Relaxed structures from a DFT study of these cases:
- an O vacancy with added 2 H near the interface of amorphous HfO2 on amorphous In2O3
- an O vacancy near the interface of amorphous HfO2 on amorphous In2O3

They can include metastable forms and reference structures, such as a clean host or a free molecule. Learned potentials proposed many of the starting structures, and made any amorphous part.

A periodic cell (H2Hf40In52O157), relaxed in r2SCAN:
251
Lattice="11 0 0 0 11 0 0 0 26.2338" pbc="T T T"
O 9.522 7.142 0.245
Hf 7.712 8.146 0.208
O 5.847 9.472 0.224
Hf 5.569 5.497 0.313
O 10.985 4.587 0.414
O 3.886 6.477 0.497
In 9.836 0.236 0.633
O 1.063 0.828 0.557
In 1.807 5.707 0.584
O 7.726 0.876 0.732
O 2.709 3.69 0.979
O 2.8 9.676 1.101
In 5.721 0.344 1.381
In 0.758 2.914 1.411
In 4.329 8.299 1.432
O 3.77 1.276 1.576
O 6.485 7.185 1.61
O 8.668 9.342 1.642
O 9.899 1.999 1.876
In 10.73 8.326 1.886
In 7.913 2.863 2.029
O 5.551 4.614 2.081
O 1.529 7.258 2.077
In 2.123 0.146 2.45
O 6.083 2.021 2.625
In 4.178 3.064 2.699
O 0.996 4.767 2.907
O 0.19 10.184 3.04
O 8.174 4.689 3.133
O 5.603 10.132 3.186
O 1.359 1.952 3.281
In 7.499 9.199 3.326
O 4.299 7.427 3.4
In 6.346 5.992 3.461
In 10.115 5.349 3.589
O 10.015 7.463 3.723
In 2.354 6.415 3.787
In 10.276 1.422 3.913
O 8.231 1.949 4.054
O 3.484 4.491 4.177
O 7.129 7.594 4.487
O 2.679 10.524 4.48
In 6.325 0.937 4.566
O 4.343 1.969 4.647
In 1.55 3.592 4.663
O 10.393 3.433 4.751
In 4.243 9.013 4.848
In 0.776 9.553 5.011
O 7.867 10.417 4.957
In 8.201 3.644 5.336
O 2.245 8.02 5.261
O 6.336 5.018 5.404
O 1.287 5.566 5.607
In 8.913 7.538 5.637
O 10.719 0.444 5.686
O 9.189 5.507 5.674
In 4.755 3.678 5.835
In 3.188 0.831 6.118
O 6.693 2.404 6.227
O 5.096 10.663 6.178
O 1.847 2.531 6.428
O 10.359 8.865 6.485
O 4.605 7.867 6.656
In 8.995 10.547 6.664
In 10.728 4.932 6.97
In 2.616 6.712 6.982
In 5.995 6.283 7.153
O 7.546 7.842 7.211
O 4.125 5.149 7.281
O 9.731 3.064 7.446
In 0.344 1.552 7.521
O 4.193 2.287 7.5
O 1.877 10.871 7.625
In 5.982 1.3 7.846
In 5.735 9.272 7.872
O 7.41 10.731 8.109
O 1.45 4.914 8.226
O 10.128 0.065 8.427
O 10.068 6.406 8.351
In 2.953 3.589 8.548
O 7.28 5.087 8.625
O 1.713 7.669 8.588
In 0.379 9.256 8.565
O 4.713 10.885 9.047
In 8.572 3.287 9.148
In 8.248 7.121 9.108
O 5.956 7.584 9.169
O 1.459 2.154 9.402
In 2.66 0.319 9.6
O 6.592 2.379 9.604
In 0.7 6.112 9.708
O 9.551 8.782 9.741
In 8.633 10.756 9.993
O 4.035 4.209 10.205
O 10.159 4.434 10.167
In 6.028 4.468 10.2
O 1.359 9.938 10.454
O 9.307 1.826 10.625
In 5.576 0.79 10.863
H 9.533 4.658 10.884
O 6.694 9.992 10.903
In 0.333 2.823 11.098
In 5.715 8.057 11.18
O 3.596 1.117 11.342
O 7.837 7.221 11.288
O 3.65 7.373 11.33
O 7.761 4.323 11.419
O 1.602 4.691 11.47
O 0.486 7.129 11.492
H 5.651 5.812 11.629
In 9.681 8.248 11.837
In 2.03 8.586 11.871
In 3.59 5.366 11.956
O 9.048 10.285 12.069
In 8.257 2.572 12.431
O 6.7 1.205 12.526
O 0.96 1.593 12.78
O 10.21 3.707 12.85
In 7.772 5.817 12.908
In 3.067 2.22 13.025
In 0.288 5.501 13.003
O 4.477 3.722 13.089
O 5.85 8.656 13.204
In 7.203 10.265 13.231
O 0.21 9.031 13.317
O 9.551 6.787 13.44
In 10.489 10.978 13.362
O 3.144 9.08 13.556
O 9.277 1.59 14.019
O 3.944 6.084 14.123
O 7.239 3.575 14.197
O 1.588 3.978 14.209
O 6.588 6.1 14.545
O 3.672 1.032 14.607
Hf 0.135 2.661 14.613
Hf 4.545 8.084 14.713
O 8.76 9.32 14.68
Hf 5.381 4.321 14.828
O 0.784 6.454 14.804
In 2.266 10.45 14.823
O 6.913 0.375 15.152
O 0.51 0.552 15.157
Hf 10.469 8.066 15.156
Hf 2.439 5.528 15.546
Hf 7.951 2.228 15.619
O 9.7 3.662 15.649
O 1.233 8.858 15.728
O 3.595 3.864 15.915
O 6.183 8.462 15.851
O 3.878 9.767 16.083
Hf 4.941 0.627 16.204
O 5.91 2.623 16.244
O 9.194 6.543 16.238
O 3.376 7.19 16.334
Hf 7.146 6.874 16.476
Hf 8.098 10.095 16.492
O 9.153 0.857 16.59
O 0.911 2.467 16.591
O 5.717 5.366 16.705
O 10.064 9.384 16.903
Hf 9.398 4.764 17.287
Hf 0.109 0.78 17.406
O 1.763 5.069 17.382
Hf 2.303 8.54 17.391
O 8.053 3.248 17.473
O 6.272 10.747 17.487
O 3.676 1.185 17.627
Hf 2.58 3.132 17.661
O 7.847 8.385 17.755
O 1.531 10.425 17.887
Hf 6.258 4.002 18.014
O 0.679 7.497 18.109
O 7.656 5.635 18.249
O 4.412 3.465 18.547
O 10.62 4.474 18.775
Hf 9.955 8.635 18.829
O 8.505 10.387 18.811
O 1.508 1.692 18.942
O 10.094 1.575 19.035
Hf 6.589 9.683 19.125
O 3.194 9.062 19.196
Hf 2.941 0.165 19.382
Hf 1.221 5.843 19.369
O 5.849 7.845 19.354
O 2.143 3.906 19.635
O 3.155 6.301 19.556
O 9.064 7.212 19.892
O 4.981 10.724 19.912
Hf 0.247 2.945 20.133
O 6.147 4.474 20.082
Hf 7.155 6.412 20.223
O 10.522 9.922 20.25
Hf 8.955 0.608 20.425
Hf 4.108 3.669 20.526
Hf 4.042 7.686 20.512
O 7.217 1.802 20.58
O 0.509 7.442 20.625
O 3.679 1.709 20.772
O 7.208 10.242 21.047
O 0.3 4.923 21.171
O 1.944 10.755 21.203
O 9.592 2.496 21.337
O 8.451 5.134 21.272
Hf 5.645 0.775 21.544
O 5.492 6.665 21.5
Hf 0.867 9.103 21.735
Hf 7.468 3.49 21.824
Hf 9.913 6.536 21.834
O 1.103 2.476 21.98
O 3.212 4.727 21.967
O 7.815 7.59 21.983
O 2.793 8.065 22.039
O 5.388 2.849 22.142
O 9.335 0.128 22.368
O 10.025 8.531 22.629
O 4.264 10.929 22.718
Hf 2.482 1.068 22.82
Hf 8.058 9.562 22.878
Hf 1.331 4.448 23.016
O 6.473 4.789 23.172
O 0.663 6.464 23.19
Hf 10.238 1.789 23.289
Hf 6.506 6.807 23.381
O 6.793 0.323 23.495
O 8.217 2.772 23.506
Hf 4.454 4.402 23.608
O 6.164 8.837 23.607
O 0.819 0.598 23.807
O 3.003 2.827 23.801
O 1.169 9.037 23.816
O 9.221 6.28 23.874
O 10.764 3.663 23.998
O 4.581 6.438 23.962
Hf 2.637 7.31 24.011
O 2.515 5.229 24.491
Hf 5.038 10.301 24.53
Hf 10.481 7.876 24.679
O 8.581 9.005 24.784
O 3.145 0.435 24.854
O 3.535 8.918 24.897
O 9.367 1.115 25.015
Hf 7.441 1.775 25.104
In 9.408 4.769 25.332
O 6.913 6.546 25.403
O 4.992 3.883 25.493
O 5.493 1.13 25.566
O 1.283 7.361 25.596
Hf 1.793 10.094 25.561
In 3.549 2.249 25.871
O 7.847 3.602 26.177
O 10.879 9.49 26.22

A periodic cell (H2Hf40In52O157), relaxed in r2SCAN:
251
Lattice="11 0 0 0 11 0 0 0 26.2338" pbc="T T T"
O 9.525 7.133 0.233
Hf 7.709 8.153 0.203
O 5.865 9.477 0.206
Hf 5.54 5.52 0.309
O 0.007 4.583 0.399
O 3.872 6.508 0.523
In 9.849 0.236 0.635
O 1.069 0.823 0.56
In 1.81 5.716 0.591
O 7.741 0.866 0.738
O 2.722 3.69 0.979
O 2.811 9.667 1.107
In 5.732 0.344 1.371
In 0.768 2.914 1.409
In 4.361 8.318 1.49
O 3.779 1.273 1.575
O 6.46 7.213 1.622
O 8.664 9.312 1.657
O 9.904 1.999 1.883
In 10.716 8.316 1.892
In 7.922 2.87 2.033
O 5.561 4.605 2.063
O 1.507 7.247 2.091
In 2.128 0.137 2.452
O 6.098 2.008 2.634
In 4.19 3.059 2.69
O 1.003 4.739 2.902
O 8.237 4.75 2.953
O 0.178 10.186 3.033
O 5.565 10.095 3.141
O 1.361 1.938 3.278
In 7.451 9.165 3.314
In 6.456 5.919 3.435
O 4.263 7.435 3.438
In 10.124 5.315 3.59
O 10.063 7.445 3.75
In 2.348 6.413 3.798
In 10.276 1.424 3.91
O 8.236 2.006 4.088
O 3.503 4.467 4.171
O 7.149 7.546 4.473
O 2.648 10.516 4.49
In 6.319 0.929 4.565
O 4.337 1.935 4.647
In 1.581 3.571 4.653
O 10.43 3.414 4.8
In 4.2 8.991 4.888
O 7.845 10.424 4.917
In 0.749 9.54 5
O 2.22 8.018 5.301
O 6.385 4.936 5.383
In 8.261 3.55 5.53
O 9.18 5.469 5.641
O 1.305 5.551 5.58
In 8.939 7.507 5.622
O 10.689 0.447 5.687
In 4.769 3.636 5.826
In 3.177 0.809 6.133
O 5.061 10.601 6.175
O 6.673 2.328 6.259
O 1.84 2.527 6.442
O 10.327 8.88 6.479
In 8.957 10.547 6.644
O 4.585 7.82 6.71
In 10.751 4.896 6.929
In 2.599 6.692 7.009
In 6.001 6.232 7.097
O 7.502 7.828 7.138
O 4.14 5.113 7.249
In 0.304 1.562 7.514
O 4.186 2.247 7.517
O 9.64 3.082 7.461
O 1.844 10.875 7.635
In 5.983 1.292 7.918
In 5.719 9.242 7.879
O 7.383 10.685 8.111
O 1.489 4.963 8.182
O 10.069 6.433 8.211
O 10.091 0.068 8.416
In 2.945 3.584 8.523
In 0.367 9.278 8.548
O 7.256 5.061 8.604
O 1.681 7.683 8.601
In 8.267 7.136 8.989
O 4.674 10.832 9.074
O 6.077 7.598 9.232
In 8.644 3.421 9.311
O 1.434 2.187 9.374
In 2.615 0.359 9.603
O 6.593 2.297 9.678
In 0.619 6.101 9.666
O 9.518 8.777 9.745
In 8.608 10.734 9.986
O 4.024 4.255 10.171
In 6.018 4.429 10.198
O 10.215 4.52 10.193
O 1.295 9.992 10.463
O 9.327 1.792 10.668
In 5.519 0.677 10.893
H 9.076 5.781 10.869
O 6.689 9.873 10.929
In 0.287 2.949 11.048
O 8.503 6.564 11.089
In 5.559 8.02 11.188
O 3.55 7.378 11.304
O 3.548 1.132 11.357
O 7.631 4.131 11.468
O 1.663 4.644 11.543
H 5.688 5.961 11.513
O 0.55 7.134 11.472
In 9.757 8.228 11.832
In 3.621 5.383 11.941
In 2.004 8.653 11.869
O 9.03 10.241 12.083
In 8.123 2.357 12.38
O 6.577 1.033 12.6
O 0.872 1.758 12.738
In 3.024 2.295 13.02
O 10.041 3.972 13.035
In 0.399 5.568 12.995
O 4.493 3.757 13.068
In 8.242 5.316 13.168
O 5.855 8.539 13.196
In 10.532 0.06 13.256
O 0.245 9.103 13.302
In 7.208 10.137 13.287
O 9.619 6.897 13.508
O 3.17 9.153 13.519
O 9.276 1.619 13.988
O 7.236 3.476 14.159
O 1.591 3.996 14.244
O 4.036 6.105 14.156
O 3.651 1.09 14.6
Hf 0.092 2.73 14.631
O 6.84 5.969 14.55
Hf 4.5 8.129 14.735
O 8.735 9.285 14.733
Hf 5.414 4.347 14.808
O 0.869 6.514 14.796
In 2.262 10.494 14.812
O 0.509 0.605 15.101
O 6.93 0.379 15.178
Hf 10.486 8.086 15.165
Hf 2.48 5.543 15.569
Hf 7.949 2.227 15.652
O 9.645 3.678 15.699
O 1.25 8.904 15.727
O 6.159 8.423 15.822
O 3.62 3.875 15.91
O 3.886 9.808 16.059
Hf 4.939 0.658 16.188
O 5.915 2.652 16.237
O 9.277 6.559 16.288
O 3.372 7.226 16.345
Hf 7.184 6.873 16.421
Hf 8.111 10.122 16.517
O 9.171 0.881 16.59
O 0.889 2.491 16.591
O 5.711 5.411 16.674
O 10.098 9.451 16.923
Hf 9.382 4.779 17.342
Hf 0.114 0.784 17.399
O 1.78 5.084 17.387
Hf 2.289 8.563 17.406
O 8.025 3.251 17.52
O 6.252 10.742 17.479
O 3.688 1.207 17.624
Hf 2.581 3.137 17.658
O 7.86 8.399 17.733
O 1.56 10.452 17.881
Hf 6.236 4.041 17.999
O 0.684 7.516 18.122
O 7.642 5.662 18.233
O 4.404 3.486 18.547
O 10.634 4.479 18.793
Hf 9.944 8.642 18.82
O 8.492 10.404 18.808
O 1.521 1.706 18.934
O 10.112 1.567 19.035
Hf 6.581 9.694 19.124
O 3.202 9.072 19.203
Hf 2.953 0.179 19.387
Hf 1.232 5.851 19.385
O 5.856 7.856 19.366
O 2.147 3.915 19.639
O 3.166 6.305 19.568
O 9.072 7.205 19.884
O 4.986 10.739 19.915
Hf 0.261 2.945 20.14
O 6.145 4.489 20.074
Hf 7.155 6.422 20.226
O 10.518 9.915 20.244
Hf 8.957 0.615 20.425
Hf 4.11 3.68 20.53
Hf 4.05 7.694 20.523
O 7.221 1.805 20.583
O 0.523 7.437 20.642
O 3.68 1.72 20.775
O 7.211 10.244 21.045
O 0.309 4.925 21.181
O 1.943 10.762 21.199
O 9.599 2.498 21.331
O 8.454 5.136 21.265
O 5.497 6.67 21.514
Hf 5.652 0.782 21.552
Hf 0.869 9.109 21.738
Hf 7.473 3.492 21.822
Hf 9.915 6.537 21.837
O 1.109 2.48 21.986
O 3.215 4.733 21.974
O 7.821 7.593 21.977
O 2.798 8.066 22.047
O 5.392 2.856 22.14
O 9.341 0.129 22.364
O 10.028 8.533 22.628
O 4.265 10.93 22.717
Hf 2.486 1.069 22.826
Hf 8.061 9.564 22.874
Hf 1.331 4.451 23.028
O 6.483 4.787 23.174
O 0.651 6.461 23.212
Hf 10.241 1.792 23.289
Hf 6.531 6.801 23.391
O 6.793 0.317 23.487
O 8.216 2.751 23.49
Hf 4.462 4.404 23.611
O 6.172 8.83 23.607
O 0.823 0.6 23.805
O 3.009 2.828 23.805
O 1.173 9.039 23.816
O 9.198 6.286 23.868
O 10.755 3.668 23.996
O 4.602 6.434 23.991
Hf 2.648 7.313 24.019
O 2.523 5.234 24.495
Hf 5.046 10.298 24.529
Hf 10.486 7.878 24.678
O 8.585 9.007 24.783
O 3.149 0.431 24.859
O 3.543 8.921 24.89
O 9.377 1.108 25.013
Hf 7.455 1.774 25.106
In 9.408 4.79 25.349
O 6.921 6.538 25.42
O 4.993 3.892 25.497
O 5.503 1.135 25.562
O 1.294 7.376 25.601
Hf 1.803 10.082 25.57
In 3.557 2.248 25.871
O 7.87 3.577 26.159
O 10.881 9.486 26.225

A periodic cell (H2Hf40In52O157, charge +2), relaxed in r2SCAN:
251
Lattice="11 0 0 0 11 0 0 0 26.2338" pbc="T T T"
O 10.874 9.503 0
Hf 7.715 8.148 0.207
Hf 5.605 5.474 0.318
O 9.522 7.16 0.259
O 5.828 9.471 0.258
O 10.974 4.591 0.421
In 1.815 5.694 0.533
O 3.908 6.437 0.51
In 9.822 0.243 0.628
O 1.054 0.839 0.566
O 7.717 0.895 0.742
O 2.711 3.684 0.985
O 2.781 9.679 1.109
In 5.713 0.345 1.387
In 0.754 2.913 1.4
In 4.296 8.283 1.381
O 3.77 1.278 1.587
O 6.513 7.171 1.62
O 8.666 9.361 1.65
O 9.898 1.999 1.892
In 10.738 8.324 1.869
In 7.909 2.852 2.027
O 5.581 4.598 2.097
O 1.529 7.236 2.052
In 2.117 0.151 2.445
O 6.087 2.012 2.65
In 4.186 3.066 2.687
O 0.998 4.742 2.902
O 8.195 4.666 3.149
O 0.199 10.175 3.059
O 5.611 10.166 3.229
O 1.356 1.947 3.288
In 7.484 9.2 3.308
In 6.387 5.983 3.45
O 4.288 7.46 3.377
In 10.134 5.335 3.575
O 10.038 7.449 3.709
In 2.362 6.42 3.759
In 10.287 1.431 3.918
O 8.245 1.946 4.075
O 3.503 4.503 4.162
O 7.147 7.592 4.467
O 2.681 10.544 4.494
In 6.33 0.933 4.57
In 1.579 3.588 4.646
O 4.339 1.987 4.653
O 10.42 3.429 4.806
In 4.238 9.028 4.825
In 0.791 9.564 5.014
O 7.879 10.402 4.956
O 2.244 8.027 5.25
In 8.212 3.647 5.34
O 6.354 5.038 5.416
O 1.296 5.575 5.555
In 8.941 7.532 5.59
O 10.721 0.456 5.694
O 9.199 5.504 5.653
In 4.773 3.697 5.816
In 3.208 0.85 6.123
O 6.695 2.413 6.212
O 5.104 10.672 6.16
O 1.856 2.547 6.435
O 10.36 8.872 6.466
O 4.6 7.897 6.637
In 9.002 10.553 6.65
In 10.756 4.88 6.911
In 2.596 6.71 6.965
O 7.552 7.882 7.135
O 4.143 5.173 7.248
In 5.979 6.317 7.153
In 0.333 1.572 7.516
O 4.225 2.309 7.49
O 9.709 3.071 7.487
O 1.884 10.881 7.597
In 5.736 9.32 7.831
In 6.038 1.382 7.882
O 1.51 4.967 8.138
O 7.419 10.763 8.088
O 10.059 6.367 8.258
O 10.136 0.057 8.412
In 2.96 3.604 8.516
O 1.676 7.661 8.561
In 0.395 9.266 8.551
O 7.279 5.112 8.658
In 8.289 7.163 8.971
O 4.718 10.922 8.997
O 5.974 7.628 9.1
In 8.729 3.529 9.299
O 1.49 2.161 9.354
In 2.661 0.346 9.566
O 6.655 2.353 9.668
In 0.647 6.057 9.665
O 9.559 8.779 9.722
In 8.648 10.759 9.982
O 4.053 4.173 10.171
In 6.046 4.397 10.234
O 10.357 4.433 10.185
O 1.375 9.954 10.396
O 9.323 1.823 10.614
In 5.55 0.704 10.839
O 6.697 9.915 10.832
In 0.358 2.874 11.057
O 7.926 7.088 11.119
In 5.695 7.977 11.139
O 3.587 1.095 11.321
H 7.911 6.119 11.289
O 3.62 7.389 11.293
O 0.519 7.143 11.431
O 7.733 4.352 11.51
O 1.713 4.674 11.515
H 5.62 5.888 11.465
In 9.714 8.227 11.821
In 2.022 8.624 11.837
In 3.661 5.388 11.923
O 9.013 10.246 12.05
In 8.183 2.446 12.32
O 6.637 1.109 12.511
O 0.952 1.789 12.763
In 0.43 5.562 12.949
In 3.058 2.266 12.98
O 10.089 3.93 13.031
O 4.495 3.741 13.064
O 5.831 8.599 13.142
In 7.156 10.191 13.228
O 0.227 9.043 13.288
O 9.614 6.841 13.441
In 8.374 5.174 13.534
O 3.146 9.12 13.509
In 10.271 10.862 13.598
O 9.261 1.643 13.969
O 7.218 3.436 14.152
O 1.578 4.048 14.25
O 4.049 6.098 14.159
O 3.663 1.07 14.568
Hf 0.127 2.723 14.595
O 6.8 5.939 14.614
O 8.821 9.411 14.637
Hf 4.515 8.138 14.708
Hf 5.377 4.33 14.828
O 0.851 6.506 14.786
In 2.259 10.492 14.768
O 6.912 0.355 15.137
O 0.521 0.612 15.128
Hf 10.502 8.037 15.169
Hf 7.938 2.187 15.649
O 9.611 3.695 15.635
Hf 2.476 5.55 15.564
O 1.228 8.925 15.709
O 6.227 8.447 15.754
O 3.603 3.867 15.905
O 3.885 9.8 16.032
Hf 4.92 0.649 16.186
O 5.906 2.63 16.232
O 9.194 6.516 16.227
O 3.371 7.249 16.32
Hf 7.125 6.852 16.485
Hf 8.077 10.07 16.503
O 9.17 0.827 16.559
O 0.866 2.527 16.587
O 5.668 5.38 16.728
O 10.025 9.312 16.885
Hf 9.365 4.753 17.326
Hf 0.112 0.83 17.413
O 1.788 5.094 17.384
Hf 2.277 8.576 17.386
O 8.027 3.221 17.502
O 6.254 10.746 17.467
O 3.646 1.19 17.602
Hf 2.57 3.149 17.662
O 7.806 8.381 17.75
O 1.495 10.446 17.897
Hf 6.234 4.005 18.024
O 0.68 7.508 18.088
O 7.646 5.626 18.253
O 4.399 3.447 18.553
O 10.627 4.486 18.774
Hf 9.951 8.637 18.839
O 8.495 10.393 18.791
O 1.5 1.72 18.929
O 10.081 1.595 19.029
Hf 6.572 9.698 19.126
O 3.188 9.087 19.177
Hf 2.931 0.184 19.387
Hf 1.222 5.86 19.369
O 5.835 7.862 19.356
O 2.137 3.924 19.639
O 3.151 6.315 19.563
O 9.041 7.225 19.89
O 4.971 10.746 19.907
Hf 0.238 2.962 20.143
O 6.122 4.491 20.084
Hf 7.134 6.427 20.233
O 10.501 9.941 20.254
Hf 8.946 0.615 20.423
Hf 4.094 3.684 20.533
Hf 4.029 7.712 20.507
O 7.207 1.814 20.586
O 0.484 7.465 20.602
O 3.664 1.721 20.78
O 7.203 10.252 21.044
O 0.29 4.936 21.172
O 1.928 10.772 21.197
O 9.585 2.501 21.339
O 8.438 5.143 21.267
Hf 5.635 0.792 21.545
O 5.472 6.688 21.501
Hf 0.85 9.12 21.732
Hf 7.457 3.502 21.83
Hf 9.9 6.545 21.832
O 1.095 2.488 21.984
O 3.2 4.74 21.978
O 7.802 7.593 21.992
O 2.775 8.09 22.029
O 5.375 2.861 22.148
O 9.322 0.139 22.371
O 10.012 8.538 22.628
O 4.254 10.935 22.722
Hf 2.474 1.079 22.82
Hf 8.052 9.57 22.879
Hf 1.322 4.459 23.016
O 6.459 4.806 23.174
O 0.667 6.483 23.177
Hf 10.231 1.797 23.29
Hf 6.476 6.825 23.381
O 6.783 0.342 23.5
O 8.212 2.799 23.518
Hf 4.444 4.41 23.613
O 6.161 8.855 23.623
O 0.812 0.609 23.813
O 2.995 2.835 23.807
O 1.157 9.053 23.814
O 9.235 6.285 23.884
O 10.762 3.667 24.003
O 4.556 6.449 23.956
Hf 2.622 7.324 23.995
O 2.496 5.239 24.508
Hf 5.025 10.313 24.529
Hf 10.474 7.883 24.675
O 8.582 9.019 24.79
O 3.137 0.441 24.859
O 3.526 8.921 24.911
O 9.353 1.132 25.021
Hf 7.427 1.784 25.097
In 9.401 4.758 25.322
O 6.904 6.562 25.4
O 4.992 3.879 25.496
O 5.485 1.129 25.579
O 1.278 7.379 25.594
Hf 1.781 10.102 25.553
In 3.545 2.251 25.869
O 7.823 3.625 26.193

A periodic cell (H2Hf40In52O157, charge +2), relaxed in r2SCAN:
251
Lattice="11 0 0 0 11 0 0 0 26.2338" pbc="T T T"
O 10.883 9.492 0.012
O 9.525 7.146 0.247
Hf 7.719 8.163 0.195
O 5.85 9.473 0.243
Hf 5.602 5.467 0.322
O 10.998 4.59 0.43
In 1.828 5.704 0.527
O 3.919 6.449 0.527
In 9.836 0.241 0.61
O 1.068 0.815 0.584
O 7.726 0.893 0.735
O 2.716 3.682 1.001
O 2.806 9.64 1.131
In 5.724 0.337 1.379
In 0.765 2.91 1.426
In 4.357 8.282 1.425
O 3.769 1.258 1.587
O 6.527 7.207 1.661
O 8.676 9.349 1.652
O 9.912 1.988 1.885
In 10.719 8.308 1.89
In 7.918 2.829 2.022
O 5.567 4.597 2.103
O 1.486 7.192 2.088
In 2.125 0.12 2.457
O 6.083 2.005 2.642
In 4.178 3.047 2.691
O 0.973 4.705 2.95
O 0.208 10.139 3.091
O 8.183 4.633 3.177
O 5.626 10.113 3.194
O 1.357 1.913 3.311
In 7.491 9.111 3.303
O 4.284 7.408 3.404
In 6.365 5.96 3.469
In 10.119 5.317 3.617
O 9.941 7.426 3.713
In 2.352 6.375 3.782
In 10.284 1.37 3.905
O 8.245 1.881 4.044
O 3.479 4.46 4.185
In 6.338 0.87 4.536
O 7.075 7.566 4.538
O 2.7 10.473 4.485
O 4.335 1.932 4.634
In 1.545 3.553 4.683
O 10.387 3.366 4.828
In 4.257 8.961 4.86
O 7.892 10.332 4.942
In 0.809 9.524 5.053
In 8.204 3.594 5.317
O 2.249 7.968 5.283
O 6.342 4.978 5.411
O 1.26 5.528 5.612
In 8.891 7.492 5.635
O 10.706 0.399 5.689
O 9.186 5.464 5.693
In 4.774 3.632 5.807
In 3.212 0.791 6.093
O 5.128 10.612 6.146
O 6.696 2.35 6.175
O 1.856 2.498 6.456
O 10.359 8.799 6.486
In 8.999 10.484 6.65
O 4.606 7.825 6.677
In 10.709 4.856 6.99
In 2.581 6.65 7.002
In 5.993 6.237 7.153
O 7.564 7.787 7.235
O 4.122 5.098 7.258
In 0.314 1.496 7.492
O 4.228 2.229 7.464
O 1.873 10.792 7.523
O 9.718 3.014 7.554
In 6.024 1.253 7.799
In 5.778 9.204 7.868
O 7.423 10.677 8.073
O 1.453 4.88 8.211
In 2.929 3.517 8.446
O 9.998 6.248 8.434
O 10.131 10.991 8.417
O 7.219 5.009 8.6
O 1.634 7.569 8.595
In 0.322 9.151 8.58
O 4.71 10.799 8.946
In 8.215 7.037 9.158
O 5.96 7.507 9.161
O 1.511 2.034 9.308
In 8.658 3.42 9.333
In 2.672 0.197 9.481
O 6.594 2.235 9.584
In 0.649 5.963 9.777
O 9.509 8.735 9.753
In 8.631 10.717 9.991
In 5.92 4.308 10.104
O 3.935 4.059 10.179
O 10.307 4.292 10.31
O 1.349 9.895 10.377
O 9.3 1.748 10.663
In 5.551 0.626 10.771
O 6.701 9.873 10.795
In 0.441 2.702 10.974
In 5.746 7.914 11.195
O 3.573 0.965 11.255
O 7.605 4.158 11.307
O 7.879 7.074 11.329
O 3.627 7.374 11.314
O 1.622 4.71 11.547
H 5.57 5.767 11.473
O 0.471 7.155 11.477
H 9.875 4.299 11.744
In 3.606 5.365 11.91
In 9.66 8.251 11.864
In 2.011 8.605 11.856
O 8.963 10.269 12.098
In 8.07 2.427 12.358
O 6.528 1.077 12.51
O 1.006 1.866 12.791
O 9.798 4.219 12.771
In 3.155 2.155 12.894
In 8.012 5.601 12.926
O 4.435 3.738 13.062
In 0.374 5.639 13.06
O 5.818 8.613 13.17
O 0.243 9.11 13.307
In 7.12 10.201 13.265
O 9.597 6.928 13.535
O 3.143 9.106 13.522
In 10.229 10.887 13.627
O 9.316 1.744 13.931
O 7.179 3.498 14.09
O 4.033 6.103 14.17
O 1.42 4.159 14.314
O 6.787 6.004 14.537
O 3.666 1.059 14.561
Hf 0.167 2.693 14.686
Hf 4.509 8.14 14.733
O 8.824 9.457 14.697
Hf 5.381 4.365 14.798
O 0.897 6.624 14.818
In 2.258 10.482 14.769
O 6.932 0.424 15.135
O 0.525 0.602 15.131
Hf 10.509 8.09 15.2
Hf 7.946 2.3 15.601
O 9.673 3.732 15.61
Hf 2.476 5.578 15.586
O 6.22 8.476 15.769
O 1.238 8.964 15.763
O 3.58 3.881 15.892
O 3.894 9.824 16.044
Hf 4.927 0.68 16.186
O 5.913 2.684 16.226
O 9.266 6.611 16.282
Hf 7.176 6.897 16.425
O 3.384 7.261 16.354
O 9.173 0.931 16.531
Hf 8.092 10.176 16.532
O 0.894 2.482 16.598
O 5.703 5.426 16.67
O 10.089 9.518 16.948
Hf 9.403 4.805 17.295
Hf 0.096 0.775 17.438
O 1.77 5.105 17.395
Hf 2.297 8.591 17.42
O 8.044 3.296 17.456
O 6.248 10.776 17.464
O 3.668 1.232 17.609
Hf 2.581 3.16 17.67
O 7.855 8.433 17.724
O 1.549 10.464 17.929
Hf 6.245 4.061 17.99
O 0.672 7.542 18.108
O 7.655 5.68 18.221
O 4.404 3.516 18.539
O 10.622 4.5 18.777
Hf 9.945 8.667 18.831
O 8.469 10.454 18.798
O 1.505 1.732 18.94
O 10.089 1.597 19.035
Hf 6.567 9.728 19.129
O 3.224 9.103 19.205
Hf 2.946 0.209 19.397
Hf 1.219 5.875 19.381
O 5.857 7.886 19.365
O 2.14 3.94 19.645
O 3.153 6.33 19.562
O 9.058 7.238 19.889
O 4.987 10.792 19.903
Hf 0.245 2.974 20.14
O 6.148 4.511 20.065
Hf 7.155 6.444 20.215
O 10.498 9.951 20.25
Hf 8.94 0.643 20.435
Hf 4.105 3.716 20.526
Hf 4.045 7.712 20.518
O 7.21 1.836 20.595
O 0.505 7.473 20.629
O 3.675 1.754 20.779
O 7.2 10.269 21.051
O 0.295 4.952 21.178
O 1.936 10.789 21.201
O 9.587 2.524 21.338
O 8.444 5.166 21.276
O 5.494 6.683 21.502
Hf 5.637 0.82 21.551
Hf 0.859 9.137 21.737
Hf 7.465 3.525 21.831
Hf 9.905 6.565 21.838
O 1.096 2.506 21.99
O 3.205 4.754 21.984
O 7.813 7.617 21.989
O 2.789 8.099 22.036
O 5.381 2.892 22.145
O 9.326 0.156 22.374
O 10.023 8.557 22.635
O 4.259 10.955 22.723
Hf 2.468 1.089 22.831
Hf 8.058 9.584 22.879
Hf 1.322 4.471 23.023
O 6.473 4.809 23.197
O 0.661 6.49 23.203
Hf 10.233 1.818 23.29
Hf 6.5 6.826 23.38
O 6.787 0.352 23.505
O 8.211 2.801 23.513
Hf 4.452 4.417 23.615
O 6.175 8.857 23.628
O 0.805 0.625 23.809
O 3.001 2.841 23.817
O 1.173 9.064 23.817
O 9.219 6.305 23.885
O 10.757 3.69 24.009
O 4.572 6.454 23.955
Hf 2.641 7.333 23.996
O 2.503 5.249 24.516
Hf 5.034 10.319 24.525
Hf 10.487 7.894 24.677
O 8.598 9.038 24.795
O 3.132 0.432 24.868
O 3.547 8.921 24.907
O 9.359 1.148 25.021
Hf 7.432 1.795 25.096
In 9.412 4.791 25.347
O 6.898 6.572 25.419
O 4.988 3.883 25.504
O 5.486 1.137 25.579
O 1.304 7.409 25.605
Hf 1.804 10.07 25.582
In 3.543 2.244 25.875
O 7.831 3.637 26.199
